Relaxed crystal structures

Te3SeO12 (R-3), relaxed in r2SCAN+rVV10:
{"group": "R-3", "cell": {"a": 4.826, "c": 25.735}, "sites": [["Se", "3a", 0, 0, 0], ["Te", "3b", 0, 0, 0.5], ["Te", "6c", 0, 0, 0.2527], ["O", "18f", 0.3563, 0.0006, 0.1238], ["O", "18f", 0.3493, 0.9832, 0.6274]]}

TeO2F2 (P21/c), relaxed in r2SCAN+rVV10:
{"group": "P2_1/c", "cell": {"a": 5.71, "b": 4.79, "c": 5.189, "beta": 119.7}, "sites": [["Te", "2a", 0, 0, 0], ["O", "4e", 0.8824, 0.1839, 0.2411], ["F", "4e", 0.3447, 0.1444, 0.2141]]}
